Relaxed crystal structures

LaOs2Si2 (I4/mmm), relaxed in r2SCAN:
{"group": "I4/mmm", "cell": {"a": 4.233, "c": 10.02}, "sites": [["La", "2a", 0, 0, 0], ["Os", "4d", 0, 0.5, 0.25], ["Si", "4e", 0, 0, 0.3612]]}

LaRu2GeSi (I4mm), relaxed in r2SCAN:
{"group": "I4mm", "cell": {"a": 4.264, "c": 10.076}, "sites": [["La", "2a", 0, 0, 0], ["Ru", "4b", 0, 0.5, 0.2546], ["Si", "2a", 0, 0, 0.3568], ["Ge", "2a", 0, 0, 0.6353]]}

LaIr2GeSi (I4mm), relaxed in r2SCAN:
{"group": "I4mm", "cell": {"a": 4.159, "c": 10.508}, "sites": [["La", "2a", 0, 0, 0], ["Ir", "4b", 0, 0.5, 0.2556], ["Si", "2a", 0, 0, 0.3671], ["Ge", "2a", 0, 0, 0.6237]]}
